Relaxed crystal structures

TmTe2 (P4/nmm), relaxed in r2SCAN+rVV10:
{"group": "P4/nmm", "origin": 2, "cell": {"a": 4.394, "c": 8.691}, "sites": [["Tm", "2c", 0.25, 0.25, 0.2704], ["Te", "2a", 0.75, 0.25, 0], ["Te", "2c", 0.25, 0.25, 0.628]]}

ReTe2 (P21/c), relaxed in r2SCAN+rVV10:
{"group": "P2_1/c", "cell": {"a": 6.711, "b": 6.597, "c": 6.793, "beta": 113.46}, "sites": [["Re", "4e", 0.2745, -0.0016, 0.2927], ["Te", "4e", 0.3503, 0.3567, 0.1739], ["Te", "4e", 0.1434, 0.635, 0.3819]]}
